Relaxed structures from a DFT study of Zn on Al's site next to interstitial H in AlN (P63mc)

They can include metastable forms and reference structures, such as a clean host or a free molecule. Learned potentials proposed many of the starting structures, and made any amorphous part.

A periodic cell (Al149HN150Zn), relaxed in HSEsol:
301
Lattice="15.4668 0 0 -7.7334 13.3947 0 0 0 14.8366" pbc="T T T"
Al -0.007 1.788 0.001
Al 12.379 1.788 0.001
Al -1.547 4.467 0
Al -3.092 7.143 0
Al -0.002 7.143 0
Al 3.088 7.148 0.001
Al 9.284 7.148 0.001
Al -4.642 9.817 0.001
Al 1.547 9.817 0.001
Al 4.639 9.823 -0.001
Al 7.733 9.823 -0.001
Al 6.186 12.502 -0.001
H 6.186 1.785 1.15
N -0.003 1.788 1.893
N 3.094 1.784 1.896
N 9.278 1.784 1.896
N 12.375 1.788 1.893
N -1.547 4.466 1.891
N 1.548 4.464 1.892
N 4.642 4.465 1.896
N 7.73 4.465 1.896
N 10.824 4.464 1.892
N -3.093 7.143 1.891
N -0.002 7.143 1.891
N 3.09 7.145 1.893
N 6.186 7.143 1.892
N 9.282 7.145 1.893
N -4.64 9.82 1.893
N -1.547 9.826 1.892
N 1.545 9.82 1.893
N 4.639 9.823 1.89
N 7.733 9.823 1.89
N -6.187 12.502 1.892
N -3.095 12.504 1.896
N 0 12.504 1.896
N 3.092 12.502 1.892
N 6.186 12.502 1.89
N 6.186 1.786 2.161
Al 1.54 0.894 2.472
Al 4.587 0.863 2.536
Al 7.785 0.863 2.536
Al 10.832 0.894 2.472
Al 13.919 0.893 2.473
Al -0.001 3.573 2.472
Al 3.094 3.571 2.477
Al 6.186 3.632 2.535
Al 9.278 3.571 2.477
Al 12.373 3.573 2.472
Al -1.547 6.251 2.473
Al 1.544 6.251 2.472
Al 4.636 6.256 2.472
Al 7.736 6.256 2.472
Al 10.827 6.251 2.472
Al -3.093 8.929 2.472
Al -0.002 8.929 2.472
Al 3.093 8.93 2.473
Al 6.186 8.93 2.471
Al 9.279 8.93 2.473
Al -4.644 11.603 2.472
Al -1.547 11.61 2.477
Al 1.549 11.603 2.472
Al 4.64 11.609 2.471
Al 7.732 11.609 2.471
N 1.544 0.894 4.365
N 4.627 0.886 4.408
N 7.745 0.886 4.408
N 10.827 0.894 4.365
N 13.919 0.892 4.363
N -0.001 3.572 4.362
N 3.094 3.571 4.371
N 6.186 3.586 4.408
N 9.278 3.571 4.371
N 12.373 3.572 4.362
N -1.547 6.251 4.363
N 1.545 6.251 4.362
N 4.638 6.252 4.365
N 7.734 6.252 4.365
N 10.827 6.251 4.362
N -3.094 8.929 4.362
N -0.001 8.929 4.362
N 3.093 8.93 4.363
N 6.186 8.93 4.361
N 9.279 8.93 4.363
N -4.641 11.607 4.365
N -1.547 11.61 4.371
N 1.546 11.607 4.365
N 4.64 11.608 4.361
N 7.732 11.608 4.361
Al -0.003 1.787 4.944
Al 12.375 1.787 4.944
Al -1.547 4.466 4.945
Al 1.543 4.467 4.945
Al 10.829 4.467 4.945
Al -3.094 7.144 4.945
Al -0.001 7.144 4.945
Al 3.091 7.146 4.944
Al 6.186 7.146 4.944
Al 9.281 7.146 4.944
Al -4.641 9.82 4.944
Al -1.547 9.82 4.945
Al 1.547 9.82 4.944
Al 4.64 9.823 4.944
Al 7.732 9.823 4.944
Al -6.189 12.501 4.944
Al 3.094 12.501 4.944
Al 6.186 12.501 4.944
Al 3.082 1.788 4.965
Al 6.186 1.786 4.965
Al 9.29 1.788 4.965
Al 4.632 4.473 4.965
Al 7.74 4.473 4.965
Al -3.097 12.491 4.965
Al 0.003 12.491 4.965
N -0.003 1.787 6.834
N 12.375 1.787 6.834
N -1.547 4.466 6.835
N 1.542 4.467 6.833
N 10.83 4.467 6.833
N -3.094 7.144 6.835
N -0.001 7.144 6.835
N 3.091 7.145 6.834
N 6.186 7.146 6.833
N 9.281 7.145 6.834
N -4.641 9.821 6.834
N -1.547 9.819 6.833
N 1.546 9.821 6.834
N 4.64 9.823 6.835
N 7.732 9.823 6.835
N -6.189 12.501 6.833
N 3.095 12.501 6.833
N 6.186 12.501 6.835
N 3.088 1.787 6.85
N 6.186 1.786 6.852
N 9.284 1.787 6.851
N 4.636 4.468 6.85
N 7.736 4.468 6.85
N -3.096 12.497 6.851
N 0.001 12.497 6.851
Al 1.539 0.89 7.419
Al 4.638 0.892 7.426
Al 7.734 0.892 7.426
Al 10.833 0.89 7.419
Al 13.919 0.893 7.417
Al -0.002 3.572 7.418
Al 3.086 3.576 7.42
Al 6.186 3.574 7.426
Al 9.286 3.576 7.42
Al 12.374 3.572 7.418
Al -1.547 6.251 7.418
Al 1.545 6.252 7.418
Al 4.639 6.259 7.418
Al 7.733 6.259 7.418
Al 10.827 6.252 7.418
Al -3.095 8.928 7.418
Al 0 8.928 7.418
Al 3.093 8.93 7.417
Al 6.186 8.931 7.418
Al 9.279 8.93 7.417
Al -4.647 11.604 7.419
Al -1.547 11.601 7.42
Al 1.552 11.604 7.419
Al 4.641 11.608 7.418
Al 7.731 11.608 7.418
N 1.538 0.889 9.304
N 4.639 0.893 9.32
N 7.733 0.893 9.32
N 10.834 0.889 9.304
N 13.919 0.892 9.307
N -0.002 3.572 9.308
N 3.085 3.576 9.302
N 6.186 3.573 9.32
N 9.287 3.576 9.302
N 12.374 3.572 9.308
N -1.547 6.251 9.308
N 1.545 6.252 9.308
N 4.639 6.26 9.304
N 7.733 6.26 9.304
N 10.827 6.252 9.308
N -3.095 8.929 9.308
N 0 8.929 9.308
N 3.094 8.93 9.307
N 6.186 8.931 9.309
N 9.278 8.93 9.307
N -4.648 11.604 9.304
N -1.547 11.6 9.302
N 1.553 11.604 9.304
N 4.641 11.608 9.309
N 7.731 11.608 9.309
Al -0.004 1.786 9.891
Al 3.08 1.791 9.875
Al 6.186 1.786 9.901
Al 9.292 1.791 9.875
Al 12.376 1.786 9.891
Al -1.547 4.465 9.891
Al 1.542 4.467 9.892
Al 4.629 4.474 9.875
Al 7.743 4.474 9.875
Al 10.83 4.467 9.892
Al -3.094 7.144 9.891
Al -0.001 7.144 9.891
Al 3.091 7.146 9.891
Al 6.186 7.146 9.893
Al 9.281 7.146 9.891
Al -4.642 9.82 9.891
Al -1.547 9.818 9.892
Al 1.547 9.82 9.891
Al 4.639 9.823 9.892
Al 7.733 9.823 9.892
Al -6.19 12.501 9.893
Al -3.096 12.489 9.875
Al 0.002 12.489 9.875
Al 3.095 12.501 9.893
Al 6.186 12.502 9.892
N -0.006 1.788 11.78
N 3.068 1.795 11.755
N 6.186 1.786 11.815
N 9.304 1.795 11.755
N 12.378 1.788 11.78
N -1.547 4.466 11.781
N 1.541 4.468 11.782
N 4.619 4.482 11.755
N 7.753 4.482 11.755
N 10.831 4.468 11.782
N -3.093 7.143 11.781
N -0.002 7.143 11.781
N 3.088 7.148 11.78
N 6.186 7.144 11.784
N 9.283 7.148 11.78
N -4.642 9.817 11.78
N -1.547 9.817 11.782
N 1.547 9.817 11.78
N 4.639 9.823 11.782
N 7.733 9.823 11.782
N -6.187 12.502 11.784
N -3.098 12.476 11.755
N 0.003 12.476 11.755
N 3.092 12.502 11.784
N 6.186 12.502 11.782
Al 4.581 0.859 12.313
Al 7.791 0.859 12.313
Al 6.186 3.64 12.313
Al 1.537 0.895 12.366
Al 10.835 0.895 12.366
Al 13.919 0.893 12.365
Al -0.003 3.573 12.365
Al 3.089 3.574 12.359
Al 9.283 3.574 12.359
Al 12.375 3.573 12.365
Al -1.547 6.251 12.363
Al 1.544 6.252 12.364
Al 4.633 6.258 12.366
Al 7.739 6.258 12.366
Al 10.828 6.252 12.364
Al -3.094 8.928 12.365
Al 0 8.928 12.365
Al 3.092 8.93 12.365
Al 6.186 8.931 12.366
Al 9.279 8.93 12.365
Al -4.644 11.6 12.366
Al -1.547 11.605 12.359
Al 1.549 11.6 12.366
Al 4.64 11.608 12.366
Al 7.732 11.608 12.366
N 4.519 0.824 14.185
N 7.853 0.824 14.185
Zn 6.186 1.786 14.201
N 6.186 3.711 14.185
N 1.527 0.895 14.256
N 10.845 0.895 14.256
N 13.919 0.893 14.255
N -0.002 3.574 14.256
N 3.093 3.572 14.252
N 9.279 3.572 14.252
N 12.374 3.574 14.256
N -1.547 6.251 14.254
N 1.544 6.251 14.256
N 4.628 6.267 14.256
N 7.744 6.267 14.256
N 10.828 6.251 14.256
N -3.093 8.928 14.256
N -0.002 8.928 14.256
N 3.092 8.93 14.255
N 6.186 8.932 14.255
N 9.279 8.93 14.255
N -4.649 11.591 14.256
N -1.547 11.609 14.252
N 1.554 11.591 14.256
N 4.641 11.608 14.255
N 7.731 11.608 14.255
Al 3.085 1.781 14.831
Al 9.287 1.781 14.831
Al 1.547 4.464 14.835
Al 4.64 4.475 14.831
Al 7.732 4.475 14.831
Al 10.825 4.464 14.835
Al 6.186 7.144 14.833
Al -1.547 9.824 14.835
Al -6.187 12.502 14.833
Al -3.103 12.497 14.831
Al 0.008 12.497 14.831
Al 3.092 12.502 14.833

A periodic cell (Al149HN150Zn, charge -2), relaxed in HSEsol:
301
Lattice="15.4668 0 0 -7.7334 13.3947 0 0 0 14.8366" pbc="T T T"
Al -0.002 1.788 0.003
Al 3.094 1.785 0.002
Al 6.189 1.787 0.004
Al 12.356 1.761 0.002
Al -1.55 4.466 0
Al 1.543 4.464 0.003
Al 4.641 4.463 0.002
Al 7.732 4.465 -0.001
Al 10.825 4.46 0.001
Al -3.09 7.147 0.001
Al 9.274 7.147 0.001
Al 0.012 7.17 0.002
Al 6.168 7.167 0.001
Al -4.641 9.823 -0.001
Al 7.704 9.826 0.001
Al 4.507 9.899 0.037
Al -6.185 12.5 0.002
Al -3.094 12.498 0.004
Al 1.665 9.891 0.05
Al 3.093 12.364 0.05
H 3.093 10.716 0.63
N -0.098 12.558 1.849
N 0.002 1.788 1.894
N 3.091 1.787 1.893
N 6.176 1.804 1.893
N 9.275 1.798 1.892
N 12.386 1.814 1.894
N -1.548 4.465 1.89
N 1.546 4.461 1.894
N 4.64 4.463 1.893
N 7.732 4.468 1.891
N 10.824 4.47 1.894
N -3.099 7.142 1.893
N -0.018 7.118 1.894
N 3.104 7.125 1.889
N 6.193 7.135 1.896
N 9.28 7.143 1.893
N 1.517 9.686 1.909
N -4.644 9.821 1.891
N -1.56 9.82 1.892
N 7.744 9.82 1.896
N -6.186 12.502 1.893
N -3.115 12.501 1.893
N 6.208 12.501 1.889
N 3.196 12.595 1.909
N 4.676 9.801 1.952
Al 1.545 0.892 2.471
Al 4.643 0.89 2.468
Al 7.729 0.885 2.464
Al 10.834 0.911 2.477
Al 13.912 0.889 2.465
Al -0.003 3.573 2.471
Al 3.093 3.573 2.471
Al 6.186 3.575 2.473
Al 9.277 3.57 2.469
Al 12.375 3.579 2.472
Al -1.552 6.245 2.472
Al 7.734 6.249 2.471
Al 1.546 6.259 2.465
Al 4.642 6.251 2.471
Al 10.824 6.252 2.473
Al -3.094 8.933 2.469
Al -0.013 8.914 2.477
Al 3.086 8.932 2.478
Al 6.199 8.922 2.481
Al 9.281 8.93 2.471
Al -4.644 11.607 2.473
Al -1.542 11.615 2.464
Zn 1.557 11.602 2.489
Al 4.634 11.612 2.478
Al 7.734 11.606 2.471
N 1.546 0.893 4.364
N 4.637 0.894 4.363
N 7.729 0.899 4.366
N 10.828 0.913 4.379
N 13.921 0.896 4.363
N -0.002 3.573 4.364
N 3.092 3.571 4.364
N 6.186 3.575 4.366
N 9.278 3.577 4.365
N 12.373 3.579 4.366
N -1.554 6.246 4.366
N 1.544 6.248 4.363
N 4.643 6.246 4.366
N 7.736 6.249 4.365
N 10.825 6.251 4.367
N -3.099 8.928 4.365
N -0.018 8.918 4.379
N 3.096 8.918 4.38
N 6.202 8.921 4.379
N 9.283 8.927 4.365
N -4.644 11.607 4.366
N -1.555 11.609 4.366
N 4.651 11.611 4.38
N 7.738 11.607 4.366
N 1.543 11.611 4.517
Al -0.002 1.786 4.94
Al 3.093 1.786 4.942
Al 6.187 1.786 4.94
Al 9.277 1.785 4.942
Al 12.373 1.79 4.943
Al -1.549 4.466 4.947
Al 1.545 4.466 4.94
Al 4.64 4.464 4.943
Al 7.734 4.465 4.945
Al 10.825 4.465 4.945
Al -3.095 7.145 4.945
Al -0.005 7.142 4.943
Al 3.093 7.142 4.942
Al 6.189 7.14 4.945
Al 9.279 7.144 4.946
Al -4.64 9.822 4.945
Al -1.548 9.825 4.942
Al 1.541 9.823 4.938
Al 4.641 9.822 4.93
Al 7.737 9.822 4.946
Al -6.187 12.502 4.943
Al -3.093 12.5 4.939
Al 0.001 12.501 4.947
Al 3.09 12.505 4.938
Al 6.187 12.502 4.942
N 0.002 1.788 6.832
N 3.091 1.787 6.834
N 6.18 1.792 6.833
N 9.276 1.792 6.835
N 12.378 1.795 6.835
N -1.548 4.465 6.838
N 1.545 4.461 6.832
N 4.638 4.462 6.834
N 7.732 4.467 6.838
N 10.826 4.467 6.838
N -3.096 7.143 6.838
N -0.006 7.134 6.834
N 3.094 7.132 6.834
N 6.189 7.139 6.836
N 9.279 7.144 6.839
N -4.643 9.822 6.838
N -1.554 9.822 6.835
N 1.542 9.801 6.844
N 4.644 9.82 6.829
N 7.738 9.823 6.836
N -6.186 12.504 6.834
N -3.102 12.504 6.833
N -0.023 12.515 6.849
N 3.11 12.515 6.844
N 6.197 12.506 6.834
Al 1.545 0.894 7.416
Al 4.639 0.893 7.413
Al 7.729 0.898 7.414
Al 10.828 0.897 7.409
Al 13.919 0.896 7.412
Al -0.001 3.572 7.417
Al 3.092 3.572 7.416
Al 6.185 3.573 7.417
Al 9.279 3.572 7.419
Al 12.373 3.573 7.421
Al 1.543 6.249 7.412
Al 4.641 6.248 7.414
Al -1.548 6.25 7.421
Al 7.732 6.251 7.422
Al 10.825 6.251 7.421
Al -3.094 8.93 7.419
Al -0.004 8.925 7.409
Al 3.093 8.926 7.403
Al 6.187 8.929 7.408
Al 9.279 8.93 7.422
Al -4.642 11.609 7.417
Al -1.554 11.609 7.414
Al 1.545 11.609 7.365
Al 4.643 11.61 7.403
Al 7.736 11.608 7.414
N 1.545 0.894 9.306
N 4.637 0.894 9.304
N 7.731 0.904 9.3
N 10.826 0.902 9.296
N 13.92 0.9 9.299
N -0.002 3.572 9.308
N 3.092 3.572 9.306
N 6.186 3.574 9.307
N 9.279 3.576 9.31
N 12.372 3.574 9.311
N 1.54 6.246 9.299
N 4.645 6.247 9.301
N -1.55 6.25 9.311
N 7.733 6.252 9.312
N 10.825 6.251 9.312
N -3.098 8.928 9.31
N -0.008 8.925 9.297
N 3.096 8.923 9.29
N 6.191 8.927 9.296
N 9.279 8.929 9.312
N -4.643 11.608 9.307
N -1.558 11.605 9.3
N 1.542 11.611 9.27
N 4.647 11.609 9.29
N 7.739 11.606 9.301
Al -0.003 1.786 9.891
Al 3.092 1.786 9.891
Al 6.186 1.787 9.889
Al 9.282 1.784 9.891
Al 12.369 1.783 9.893
Al -1.549 4.465 9.895
Al 1.545 4.466 9.891
Al 4.639 4.466 9.891
Al 7.732 4.465 9.895
Al 10.825 4.465 9.896
Al -3.094 7.145 9.896
Al 0 7.148 9.893
Al 3.092 7.139 9.872
Al 6.184 7.149 9.895
Al 9.278 7.144 9.897
Al -4.641 9.823 9.895
Al -1.545 9.821 9.891
Al 1.545 9.827 9.861
Al 4.64 9.822 9.872
Al 7.727 9.822 9.895
Al -6.188 12.501 9.891
Al -3.095 12.501 9.889
Al -0.002 12.502 9.86
Al 3.089 12.501 9.861
Al 6.19 12.505 9.872
N 3.091 7.122 11.746
N 1.546 9.825 11.739
N 4.638 9.823 11.746
N -0.018 12.512 11.737
N 3.091 12.5 11.739
N 6.204 12.513 11.746
N 0 1.789 11.779
N 3.092 1.786 11.78
N 6.181 1.79 11.775
N 9.282 1.785 11.776
N 12.37 1.783 11.78
N -1.549 4.466 11.784
N 1.544 4.462 11.779
N 4.639 4.463 11.778
N 7.733 4.467 11.784
N 10.825 4.465 11.784
N -3.095 7.144 11.784
N 0.001 7.147 11.78
N 9.278 7.145 11.785
N 6.183 7.151 11.784
N -4.642 9.822 11.784
N -1.545 9.821 11.776
N 7.725 9.822 11.784
N -6.186 12.503 11.778
N -3.1 12.504 11.775
Al 3.09 8.918 12.328
Al 1.533 11.616 12.333
Al 4.648 11.617 12.328
Al 1.545 0.893 12.365
Al 4.641 0.892 12.365
Al 7.732 0.889 12.355
Al 10.824 0.868 12.381
Al 13.918 0.89 12.364
Al -0.002 3.572 12.367
Al 3.092 3.573 12.365
Al 6.185 3.571 12.366
Al 9.28 3.564 12.37
Al 12.37 3.565 12.37
Al -1.543 6.256 12.37
Al 1.548 6.254 12.364
Al 4.634 6.253 12.364
Al 7.726 6.256 12.37
Al 10.826 6.251 12.369
Al -3.087 8.933 12.37
Al 0.019 8.944 12.381
Al 6.161 8.944 12.39
Al 9.272 8.933 12.37
Al -4.64 11.61 12.366
Al -1.544 11.611 12.355
Al 7.728 11.612 12.364
N 7.721 0.912 14.235
N 3.095 8.841 14.168
N -1.57 11.609 14.235
N 1.469 11.653 14.173
N 4.718 11.651 14.168
N 1.548 0.895 14.255
N 4.637 0.894 14.255
N 10.824 0.858 14.258
N 13.93 0.905 14.253
N -0.001 3.572 14.256
N 3.092 3.569 14.255
N 6.185 3.573 14.253
N 9.279 3.568 14.257
N 12.371 3.567 14.256
N 1.54 6.236 14.253
N 4.644 6.234 14.251
N -1.544 6.255 14.256
N 7.726 6.257 14.258
N 10.825 6.252 14.258
N -3.091 8.932 14.257
N 0.029 8.948 14.258
N 9.271 8.933 14.258
N 6.146 8.953 14.274
N -4.643 11.609 14.253
N 7.749 11.613 14.251
Al 9.289 1.758 14.835
Al 3.092 7.133 14.828
Al -1.518 9.828 14.835
Al -0.019 12.512 14.832
Al 6.195 12.507 14.828
